Relaxed surfaces of CaPbS2 (P4/mmm)

Miller indices refer to the conventional cell with roughly a = 4.1 Å, c = 5.8 Å. A slab's termination, or an adsorbate's site, needn't be the most stable one. Unless it was free, the lattice is the bulk crystal's, which may come from another functional.

A (001) slab (3 Ca, 3 Pb and 6 S atoms), relaxed in r2SCAN+rVV10 with the first 4 atoms held:
12
Lattice="4.1231 0 0 0 4.1231 0 0 0 29.5802" pbc="T T F"
S 0 0 13.334
Pb 2.062 2.062 13.334
Ca 0 0 16.246
S 2.062 2.062 16.246
Pb 2.062 2.062 7.564
S 0 0 7.705
Ca 0 0 10.415
S 2.062 2.062 10.381
S 0 0 19.167
Pb 2.062 2.062 19.203
Ca 0 0 21.952
S 2.062 2.062 22.138

A (110) slab (5 Ca, 5 Pb and 10 S atoms), relaxed in r2SCAN+rVV10:
20
Lattice="5.8309 0 0 0 5.8241 0 0 0 26.6818" pbc="T T F"
S 0 2.912 7.464
Pb 2.915 2.912 7.556
Ca 0 0 7.684
S 2.915 0 7.659
Ca 2.915 0 10.443
Pb 0 2.912 10.365
S 2.915 2.912 10.368
S 0 0 10.475
Ca 0 0 13.341
S 2.915 0 13.341
S 0 2.912 13.341
Pb 2.915 2.912 13.341
S 0 0 16.207
Ca 2.915 0 16.239
Pb 0 2.912 16.317
S 2.915 2.912 16.314
Ca 0 0 18.997
S 2.915 0 19.023
Pb 2.915 2.912 19.126
S 0 2.912 19.217

A (210) slab (14 Ca, 14 Pb and 28 S atoms), relaxed in r2SCAN+rVV10:
56
Lattice="5.8241 0 0 0 18.439 0 0 0 27.9273" pbc="T T F"
S 2.912 0.052 7.459
Ca 0 0.244 7.745
Pb 2.912 2.721 8.456
S 0 2.788 8.595
Pb 2.912 12.01 8.592
S 0 12.07 8.644
S 2.912 5.538 9.35
S 2.912 14.618 9.351
Ca 0 5.497 9.546
Ca 0 14.576 9.563
Pb 2.912 17.464 10.094
Pb 2.912 8.192 10.209
S 0 17.471 10.214
S 0 8.174 10.362
S 2.912 1.806 11.105
Ca 0 10.96 11.143
Ca 0 1.838 11.243
S 2.912 11.091 11.2
Pb 2.912 4.618 12.089
Pb 2.912 13.86 12.139
S 0 4.567 12.175
S 0 13.84 12.217
S 2.912 7.428 12.882
Ca 0 7.403 13.022
Ca 0 16.597 13.034
S 2.912 16.633 13.024
S 0 0.922 13.964
Pb 2.912 0.922 13.964
S 0 10.141 13.964
Pb 2.912 10.141 13.964
Ca 0 3.686 14.894
S 2.912 3.65 14.903
Ca 0 12.88 14.905
S 2.912 12.855 15.045
S 0 6.443 15.71
Pb 2.912 6.423 15.788
S 0 15.716 15.752
Pb 2.912 15.665 15.838
Ca 0 0.006 16.684
S 2.912 9.192 16.727
S 2.912 0.038 16.823
Ca 0 9.323 16.784
S 0 12.109 17.565
S 0 2.812 17.713
Pb 2.912 12.091 17.718
Pb 2.912 2.819 17.834
Ca 0 5.707 18.364
Ca 0 14.785 18.381
S 2.912 5.665 18.576
S 2.912 14.745 18.577
S 0 8.213 19.283
Pb 2.912 8.273 19.335
S 0 17.495 19.332
Pb 2.912 17.562 19.471
Ca 0 1.6 20.182
S 2.912 1.792 20.469

A (100) slab (8 Ca, 8 Pb and 16 S atoms), relaxed in r2SCAN+rVV10:
32
Lattice="5.8241 0 0 0 8.2461 0 0 0 31.5123" pbc="T T F"
Pb 2.912 2.062 7.672
S 0 2.062 7.799
S 2.912 0.037 9.512
S 2.912 4.086 9.512
Ca 0 0.158 9.694
Ca 0 3.966 9.694
Pb 2.912 2.062 11.619
S 0 6.185 11.596
Pb 2.912 6.185 11.562
S 0 2.062 11.759
Ca 0 4.154 13.721
S 2.912 4.181 13.683
Ca 0 8.215 13.721
S 2.912 8.189 13.683
S 0 2.062 15.747
Pb 2.912 2.062 15.742
S 0 6.185 15.766
Pb 2.912 6.185 15.77
Ca 0 0.031 17.792
S 2.912 0.058 17.829
Ca 0 4.092 17.792
S 2.912 4.066 17.829
S 0 6.185 19.753
S 0 2.062 19.917
Pb 2.912 6.185 19.893
Pb 2.912 2.062 19.951
Ca 0 4.281 21.818
Ca 0 8.089 21.818
S 2.912 4.16 22.001
S 2.912 8.209 22.001
S 0 6.185 23.713
Pb 2.912 6.185 23.84
